Relaxed structures from a DFT study of the reaction N-H* + N-HfCl3* → (N)2HfCl2* + HCl (later ligand exchange; following N-H* + HfCl4 → N-HfCl3* + HCl; the grafted Hf is bonded to one N and three NH2 of the surface) on β-Si3N4(0001) with 6.0 NH2 and 6.0 NH per nm²

They can include metastable forms and reference structures, such as a clean host or a free molecule. Learned potentials proposed many of the starting structures, and made any amorphous part.

A slab (Cl2H43HfN69Si45), relaxed in r2SCAN+rVV10 with the first 60 atoms held:
160
Lattice="13.1581 0 0 -6.5791 11.3953 0 0 0 25" pbc="T T F"
H 10.907 0.976 6
H 6.859 1.361 6
H 1.971 1.461 6
H 4.328 4.775 6
H 0.28 5.159 6
H 8.55 5.26 6
H -2.251 8.573 6
H 6.859 8.958 6
H 1.971 9.058 6
H 4.546 1.866 6.36
H -0.657 2.727 6.36
H 9.268 3.005 6.359
H -2.033 5.664 6.36
H 5.922 6.525 6.36
H 2.69 6.803 6.359
H 4.546 9.463 6.36
H -0.657 10.323 6.36
H -3.89 10.602 6.359
N 8.772 0 7.197
Si 10.487 0.212 7.197
Si 7.731 1.378 7.197
Si 1.52 2.207 7.197
N -0.203 2.392 7.197
N 4.609 2.426 7.197
N 8.752 2.779 7.197
N 2.193 3.798 7.197
Si 3.908 4.011 7.197
Si 1.152 5.177 7.197
Si 8.099 6.006 7.197
N -1.97 6.225 7.197
N 6.376 6.19 7.197
N 2.173 6.577 7.197
N -4.386 7.597 7.197
Si -2.672 7.809 7.197
Si 7.731 8.975 7.197
Si 1.52 9.804 7.197
N -0.203 9.989 7.197
N 4.609 10.023 7.197
N -4.406 10.375 7.197
N 4.386 0 8.649
N 10.985 1.02 8.649
N 1.97 1.372 8.649
N 6.782 1.406 8.649
Si 5.059 1.591 8.649
Si -1.152 2.42 8.649
Si 9.251 3.586 8.649
N -2.193 3.798 8.649
N 4.406 4.818 8.649
N 0.203 5.205 8.649
N 8.549 5.171 8.649
Si -1.52 5.39 8.649
Si 5.427 6.218 8.649
Si 2.672 7.384 8.649
N 4.386 7.597 8.649
N -2.173 8.617 8.649
N 1.97 8.969 8.649
N 6.782 9.003 8.649
Si 5.059 9.188 8.649
Si -1.152 10.017 8.649
Si -3.908 11.183 8.649
N 8.773 0.002 10.124
Si 10.495 0.197 10.1
Si 7.735 1.389 10.099
Si 1.503 2.213 10.105
N -0.222 2.401 10.089
N 4.623 2.418 10.098
N 8.747 2.796 10.102
N 2.195 3.801 10.126
Si 3.915 4.003 10.105
Si 1.157 5.187 10.104
Si 8.092 6.008 10.105
N -1.961 6.212 10.096
N 6.366 6.187 10.094
N 2.191 6.582 10.093
N -4.378 7.597 10.131
Si -2.657 7.8 10.112
Si 7.745 8.985 10.103
Si 1.507 9.809 10.082
N -0.215 10.002 10.086
N 4.625 10.007 10.102
N -4.406 10.396 10.099
N 10.989 1.002 11.55
Si -1.182 2.422 11.539
Si 2.69 7.386 11.547
N 2.002 8.969 11.514
Si -1.17 10.03 11.545
N 4.364 0.015 11.633
N 1.936 1.397 11.569
N 6.787 1.398 11.561
Si 5.065 1.588 11.558
Si 9.223 3.602 11.572
N 10.94 3.802 11.649
N 4.427 4.791 11.566
N 0.215 5.224 11.556
N 8.529 5.181 11.567
Si -1.509 5.388 11.562
Si 5.439 6.194 11.565
N -2.156 8.613 11.561
N 6.817 9.001 11.565
Si 5.099 9.168 11.553
Si -3.933 11.22 11.559
N 4.406 7.583 11.653
N -0.192 2.448 12.911
N 6.452 6.23 12.944
N -2.004 6.26 12.938
N 2.167 6.552 12.948
Si 1.521 9.826 12.914
N 4.6 10.044 12.934
N -0.152 10.068 12.885
N -4.417 10.351 12.948
Si 10.518 0.219 13.018
Si 7.735 1.304 13
Si 1.489 2.237 13.038
N 4.574 2.44 12.967
N 8.712 2.709 12.963
Si 3.897 4.022 13.03
Si 1.14 5.173 13.028
Si 8.152 6.03 13.034
Si 7.751 8.965 13.032
Si -2.619 7.852 13.056
N 2.238 11.369 13.139
N 2.195 3.812 13.164
N -4.342 7.618 13.204
H 4.158 1.795 13.637
H 9.477 2.673 13.638
H -0.553 3.074 13.627
H -2.386 5.633 13.644
H 2.926 6.482 13.628
H 6.081 6.873 13.641
H 4.485 9.439 13.736
H -3.735 10.429 13.698
N 10.93 1.098 14.44
N 4.336 4.935 14.428
N 0.16 5.107 14.438
N 8.707 5.189 14.434
H 1.41 8.032 14.427
N 6.783 1.082 14.489
N 1.783 1.483 14.532
N -2.027 8.69 14.453
N 6.763 8.92 14.46
N 1.539 9.042 14.481
H 1.668 0.488 14.634
H 11.9 1.332 14.603
H 5.999 1.724 14.572
H 8.367 4.253 14.595
H 5.319 5.109 14.581
H -0.478 5.862 14.64
H 6.276 9.776 14.69
Hf -0.626 10.121 14.887
H 2.499 1.812 15.157
H -2.678 8.554 15.226
H 2.23 9.249 15.189
H 10.476 0.797 15.29
H 7.375 1.242 15.304
H 3.88 4.644 15.282
H 0.61 4.758 15.272
H 8.73 5.729 15.287
H 7.273 8.6 15.273
Cl 4.186 0.097 15.859
Cl 0.316 9.816 17.113

A slab (Cl2H43HfN69Si45), relaxed in r2SCAN+rVV10 with the first 60 atoms held:
160
Lattice="13.1581 0 0 -6.5791 11.3953 0 0 0 25" pbc="T T F"
H 10.907 0.976 6
H 6.859 1.361 6
H 1.971 1.461 6
H 4.328 4.775 6
H 0.28 5.159 6
H 8.55 5.26 6
H -2.251 8.573 6
H 6.859 8.958 6
H 1.971 9.058 6
H 4.546 1.866 6.36
H -0.657 2.727 6.36
H 9.268 3.005 6.359
H -2.033 5.664 6.36
H 5.922 6.525 6.36
H 2.69 6.803 6.359
H 4.546 9.463 6.36
H -0.657 10.323 6.36
H -3.89 10.602 6.359
N 8.772 0 7.197
Si 10.487 0.212 7.197
Si 7.731 1.378 7.197
Si 1.52 2.207 7.197
N -0.203 2.392 7.197
N 4.609 2.426 7.197
N 8.752 2.779 7.197
N 2.193 3.798 7.197
Si 3.908 4.011 7.197
Si 1.152 5.177 7.197
Si 8.099 6.006 7.197
N -1.97 6.225 7.197
N 6.376 6.19 7.197
N 2.173 6.577 7.197
N -4.386 7.597 7.197
Si -2.672 7.809 7.197
Si 7.731 8.975 7.197
Si 1.52 9.804 7.197
N -0.203 9.989 7.197
N 4.609 10.023 7.197
N -4.406 10.375 7.197
N 4.386 0 8.649
N 10.985 1.02 8.649
N 1.97 1.372 8.649
N 6.782 1.406 8.649
Si 5.059 1.591 8.649
Si -1.152 2.42 8.649
Si 9.251 3.586 8.649
N -2.193 3.798 8.649
N 4.406 4.818 8.649
N 0.203 5.205 8.649
N 8.549 5.171 8.649
Si -1.52 5.39 8.649
Si 5.427 6.218 8.649
Si 2.672 7.384 8.649
N 4.386 7.597 8.649
N -2.173 8.617 8.649
N 1.97 8.969 8.649
N 6.782 9.003 8.649
Si 5.059 9.188 8.649
Si -1.152 10.017 8.649
Si -3.908 11.183 8.649
N 8.773 0.002 10.123
Si 10.495 0.197 10.1
Si 7.735 1.389 10.099
Si 1.503 2.213 10.105
N -0.222 2.401 10.09
N 4.623 2.418 10.098
N 8.748 2.796 10.102
N 2.195 3.801 10.126
Si 3.915 4.003 10.105
Si 1.157 5.187 10.103
Si 8.091 6.008 10.105
N -1.961 6.212 10.096
N 6.365 6.187 10.094
N 2.19 6.582 10.093
N -4.379 7.597 10.131
Si -2.657 7.801 10.112
Si 7.745 8.984 10.103
Si 1.507 9.808 10.082
N -0.215 10.002 10.086
N 4.625 10.007 10.102
N -4.406 10.396 10.099
N 10.99 1.002 11.55
Si -1.181 2.422 11.54
Si 2.69 7.387 11.547
N 2.003 8.97 11.515
Si -1.169 10.03 11.546
N 4.365 0.015 11.633
N 1.936 1.397 11.569
N 6.788 1.397 11.561
Si 5.065 1.588 11.558
Si 9.223 3.602 11.572
N 10.94 3.803 11.649
N 4.426 4.791 11.566
N 0.215 5.224 11.557
N 8.529 5.181 11.566
Si -1.509 5.388 11.562
Si 5.439 6.194 11.565
N -2.158 8.613 11.56
N 6.816 9.001 11.565
Si 5.099 9.168 11.553
Si -3.933 11.22 11.559
N 4.406 7.583 11.653
N -0.192 2.448 12.911
N 6.451 6.228 12.944
N -2.004 6.261 12.938
N 2.167 6.553 12.948
Si 1.52 9.826 12.914
N 4.601 10.044 12.933
N -0.152 10.065 12.887
N -4.418 10.351 12.947
Si 10.518 0.219 13.018
Si 7.735 1.305 13
Si 1.49 2.237 13.038
N 4.575 2.44 12.967
N 8.712 2.71 12.963
Si 3.897 4.022 13.03
Si 1.141 5.174 13.027
Si 8.151 6.03 13.034
Si 7.75 8.965 13.032
Si -2.621 7.852 13.054
N 2.238 11.369 13.137
N 2.195 3.812 13.164
N -4.343 7.617 13.202
H 4.16 1.797 13.639
H 9.476 2.674 13.639
H -0.553 3.073 13.628
H -2.384 5.634 13.645
H 2.926 6.483 13.628
H 6.08 6.87 13.641
H 4.49 9.441 13.738
H -3.731 10.423 13.694
N 10.929 1.097 14.44
N 4.335 4.935 14.429
N 0.16 5.108 14.438
N 8.706 5.19 14.434
H 1.408 8.037 14.437
N 6.788 1.08 14.492
N 1.795 1.483 14.529
N -2.032 8.693 14.451
N 6.763 8.92 14.461
N 1.54 9.047 14.484
H 1.693 0.487 14.638
H 11.899 1.329 14.607
H 6.004 1.721 14.581
H 8.365 4.255 14.599
H 5.318 5.106 14.585
H -0.477 5.864 14.639
H 6.283 9.778 14.695
Hf -0.627 10.117 14.89
H 2.493 1.833 15.162
H -2.68 8.554 15.225
H 2.234 9.256 15.189
H 10.472 0.795 15.29
H 7.385 1.239 15.302
H 3.876 4.645 15.281
H 0.612 4.762 15.272
H 8.739 5.731 15.286
H 7.273 8.592 15.271
Cl 4.195 0.103 15.865
Cl 0.292 9.769 17.118

A slab (Cl2H43HfN69Si45), relaxed in r2SCAN+rVV10 with the first 60 atoms held:
160
Lattice="13.1581 0 0 -6.5791 11.3953 0 0 0 25" pbc="T T F"
H 10.907 0.976 6
H 6.859 1.361 6
H 1.971 1.461 6
H 4.328 4.775 6
H 0.28 5.159 6
H 8.55 5.26 6
H -2.251 8.573 6
H 6.859 8.958 6
H 1.971 9.058 6
H 4.546 1.866 6.36
H -0.657 2.727 6.36
H 9.268 3.005 6.359
H -2.033 5.664 6.36
H 5.922 6.525 6.36
H 2.69 6.803 6.359
H 4.546 9.463 6.36
H -0.657 10.323 6.36
H -3.89 10.602 6.359
N 8.772 0 7.197
Si 10.487 0.212 7.197
Si 7.731 1.378 7.197
Si 1.52 2.207 7.197
N -0.203 2.392 7.197
N 4.609 2.426 7.197
N 8.752 2.779 7.197
N 2.193 3.798 7.197
Si 3.908 4.011 7.197
Si 1.152 5.177 7.197
Si 8.099 6.006 7.197
N -1.97 6.225 7.197
N 6.376 6.19 7.197
N 2.173 6.577 7.197
N -4.386 7.597 7.197
Si -2.672 7.809 7.197
Si 7.731 8.975 7.197
Si 1.52 9.804 7.197
N -0.203 9.989 7.197
N 4.609 10.023 7.197
N -4.406 10.375 7.197
N 4.386 0 8.649
N 10.985 1.02 8.649
N 1.97 1.372 8.649
N 6.782 1.406 8.649
Si 5.059 1.591 8.649
Si -1.152 2.42 8.649
Si 9.251 3.586 8.649
N -2.193 3.798 8.649
N 4.406 4.818 8.649
N 0.203 5.205 8.649
N 8.549 5.171 8.649
Si -1.52 5.39 8.649
Si 5.427 6.218 8.649
Si 2.672 7.384 8.649
N 4.386 7.597 8.649
N -2.173 8.617 8.649
N 1.97 8.969 8.649
N 6.782 9.003 8.649
Si 5.059 9.188 8.649
Si -1.152 10.017 8.649
Si -3.908 11.183 8.649
N 8.773 0.002 10.123
Si 10.495 0.198 10.1
Si 7.735 1.389 10.099
Si 1.503 2.213 10.105
N -0.222 2.401 10.09
N 4.623 2.418 10.098
N 8.747 2.796 10.102
N 2.195 3.801 10.126
Si 3.915 4.003 10.105
Si 1.157 5.187 10.103
Si 8.092 6.008 10.105
N -1.961 6.212 10.096
N 6.365 6.186 10.094
N 2.19 6.582 10.093
N -4.378 7.597 10.131
Si -2.657 7.801 10.112
Si 7.745 8.984 10.103
Si 1.508 9.808 10.082
N -0.215 10.002 10.086
N 4.625 10.007 10.102
N -4.406 10.396 10.099
N 10.988 1.003 11.549
Si -1.181 2.422 11.54
Si 2.69 7.387 11.548
N 2.004 8.97 11.514
Si -1.169 10.03 11.546
N 4.365 0.015 11.635
N 1.937 1.397 11.569
N 6.788 1.397 11.561
Si 5.065 1.588 11.558
Si 9.223 3.603 11.572
N 10.94 3.803 11.649
N 4.425 4.791 11.566
N 0.215 5.223 11.556
N 8.53 5.182 11.566
Si -1.508 5.388 11.562
Si 5.439 6.194 11.565
N -2.158 8.613 11.561
N 6.816 9 11.564
Si 5.099 9.168 11.553
Si -3.933 11.22 11.559
N 4.406 7.583 11.654
N -0.192 2.446 12.911
N 6.451 6.226 12.944
N -2.003 6.262 12.938
N 2.166 6.554 12.949
Si 1.521 9.826 12.915
N 4.603 10.046 12.933
N -0.152 10.063 12.887
N -4.42 10.351 12.948
Si 10.519 0.219 13.017
Si 7.736 1.305 13
Si 1.49 2.237 13.038
N 4.577 2.441 12.967
N 8.711 2.711 12.963
Si 3.898 4.022 13.03
Si 1.14 5.174 13.028
Si 8.151 6.029 13.034
Si 7.75 8.964 13.032
Si -2.621 7.852 13.054
N 2.238 11.37 13.137
N 2.195 3.812 13.163
N -4.343 7.617 13.202
H 4.169 1.797 13.643
H 9.474 2.677 13.64
H -0.554 3.071 13.628
H -2.38 5.634 13.645
H 2.924 6.485 13.629
H 6.076 6.864 13.643
H 4.509 9.446 13.742
H -3.736 10.427 13.697
N 10.93 1.097 14.44
N 4.334 4.934 14.43
N 0.161 5.107 14.439
N 8.706 5.191 14.436
H 1.409 8.039 14.44
N 6.792 1.079 14.494
N 1.786 1.485 14.533
N -2.034 8.693 14.452
N 6.763 8.919 14.461
N 1.542 9.049 14.485
H 1.674 0.49 14.638
H 11.899 1.329 14.608
H 6.012 1.723 14.593
H 8.363 4.259 14.607
H 5.316 5.1 14.593
H -0.474 5.864 14.645
H 6.294 9.781 14.706
Hf -0.628 10.116 14.89
H 2.502 1.818 15.155
H -2.685 8.558 15.224
H 2.237 9.258 15.188
H 10.472 0.798 15.29
H 7.395 1.232 15.302
H 3.868 4.648 15.28
H 0.612 4.754 15.271
H 8.745 5.736 15.285
H 7.266 8.573 15.268
Cl 4.197 0.108 15.861
Cl 0.283 9.753 17.119

A slab (Cl2H43HfN69Si45), relaxed in r2SCAN+rVV10 with the first 60 atoms held:
160
Lattice="13.1581 0 0 -6.5791 11.3953 0 0 0 25" pbc="T T F"
H 10.907 0.976 6
H 6.859 1.361 6
H 1.971 1.461 6
H 4.328 4.775 6
H 0.28 5.159 6
H 8.55 5.26 6
H -2.251 8.573 6
H 6.859 8.958 6
H 1.971 9.058 6
H 4.546 1.866 6.36
H -0.657 2.727 6.36
H 9.268 3.005 6.359
H -2.033 5.664 6.36
H 5.922 6.525 6.36
H 2.69 6.803 6.359
H 4.546 9.463 6.36
H -0.657 10.323 6.36
H -3.89 10.602 6.359
N 8.772 0 7.197
Si 10.487 0.212 7.197
Si 7.731 1.378 7.197
Si 1.52 2.207 7.197
N -0.203 2.392 7.197
N 4.609 2.426 7.197
N 8.752 2.779 7.197
N 2.193 3.798 7.197
Si 3.908 4.011 7.197
Si 1.152 5.177 7.197
Si 8.099 6.006 7.197
N -1.97 6.225 7.197
N 6.376 6.19 7.197
N 2.173 6.577 7.197
N -4.386 7.597 7.197
Si -2.672 7.809 7.197
Si 7.731 8.975 7.197
Si 1.52 9.804 7.197
N -0.203 9.989 7.197
N 4.609 10.023 7.197
N -4.406 10.375 7.197
N 4.386 0 8.649
N 10.985 1.02 8.649
N 1.97 1.372 8.649
N 6.782 1.406 8.649
Si 5.059 1.591 8.649
Si -1.152 2.42 8.649
Si 9.251 3.586 8.649
N -2.193 3.798 8.649
N 4.406 4.818 8.649
N 0.203 5.205 8.649
N 8.549 5.171 8.649
Si -1.52 5.39 8.649
Si 5.427 6.218 8.649
Si 2.672 7.384 8.649
N 4.386 7.597 8.649
N -2.173 8.617 8.649
N 1.97 8.969 8.649
N 6.782 9.003 8.649
Si 5.059 9.188 8.649
Si -1.152 10.017 8.649
Si -3.908 11.183 8.649
N 8.773 0.002 10.123
Si 10.496 0.197 10.1
Si 7.736 1.389 10.099
Si 1.504 2.213 10.105
N -0.222 2.401 10.089
N 4.623 2.418 10.098
N 8.748 2.796 10.102
N 2.195 3.801 10.126
Si 3.915 4.002 10.105
Si 1.157 5.187 10.103
Si 8.092 6.008 10.105
N -1.96 6.213 10.096
N 6.366 6.186 10.094
N 2.19 6.582 10.093
N -4.378 7.597 10.13
Si -2.657 7.801 10.112
Si 7.745 8.984 10.103
Si 1.507 9.808 10.082
N -0.215 10.001 10.086
N 4.625 10.007 10.102
N -4.406 10.396 10.1
N 10.989 1.004 11.549
Si -1.181 2.423 11.54
Si 2.69 7.387 11.548
N 2.003 8.97 11.515
Si -1.17 10.03 11.546
N 4.364 0.015 11.636
N 1.937 1.397 11.569
N 6.788 1.397 11.56
Si 5.065 1.588 11.558
Si 9.224 3.603 11.572
N 10.941 3.804 11.649
N 4.425 4.791 11.566
N 0.216 5.223 11.556
N 8.53 5.181 11.566
Si -1.507 5.39 11.563
Si 5.439 6.193 11.565
N -2.159 8.614 11.561
N 6.816 8.999 11.564
Si 5.098 9.167 11.553
Si -3.934 11.22 11.56
N 4.406 7.582 11.654
N -0.192 2.447 12.912
N 6.451 6.225 12.944
N -2.001 6.263 12.939
N 2.165 6.554 12.95
Si 1.521 9.827 12.914
N 4.602 10.046 12.932
N -0.152 10.064 12.887
N -4.423 10.352 12.949
Si 10.519 0.22 13.017
Si 7.737 1.306 12.999
Si 1.489 2.237 13.039
N 4.578 2.441 12.967
N 8.712 2.711 12.962
Si 3.898 4.022 13.03
Si 1.141 5.173 13.028
Si 8.151 6.028 13.034
Si 7.749 8.963 13.032
Si -2.622 7.853 13.055
N 2.239 11.37 13.135
N 2.196 3.812 13.162
N -4.343 7.616 13.202
H 4.176 1.797 13.646
H 9.474 2.677 13.64
H -0.554 3.073 13.628
H -2.377 5.635 13.647
H 2.923 6.485 13.63
H 6.076 6.864 13.642
H 4.509 9.446 13.741
H -3.741 10.43 13.7
N 10.93 1.098 14.44
N 4.334 4.934 14.43
N 0.162 5.102 14.439
N 8.706 5.191 14.435
H 1.409 8.041 14.44
N 6.797 1.08 14.495
N 1.78 1.487 14.536
N -2.037 8.697 14.452
N 6.758 8.912 14.458
N 1.541 9.051 14.485
H 1.655 0.493 14.639
H 11.899 1.333 14.604
H 6.018 1.725 14.598
H 8.364 4.258 14.607
H 5.316 5.101 14.592
H -0.469 5.859 14.654
H 6.293 9.772 14.715
Hf -0.628 10.118 14.889
H 2.512 1.804 15.149
H -2.687 8.561 15.225
H 2.239 9.26 15.188
H 10.476 0.795 15.29
H 7.403 1.227 15.3
H 3.869 4.645 15.28
H 0.608 4.731 15.265
H 8.747 5.736 15.284
H 7.249 8.544 15.263
Cl 4.206 0.124 15.858
Cl 0.272 9.749 17.121
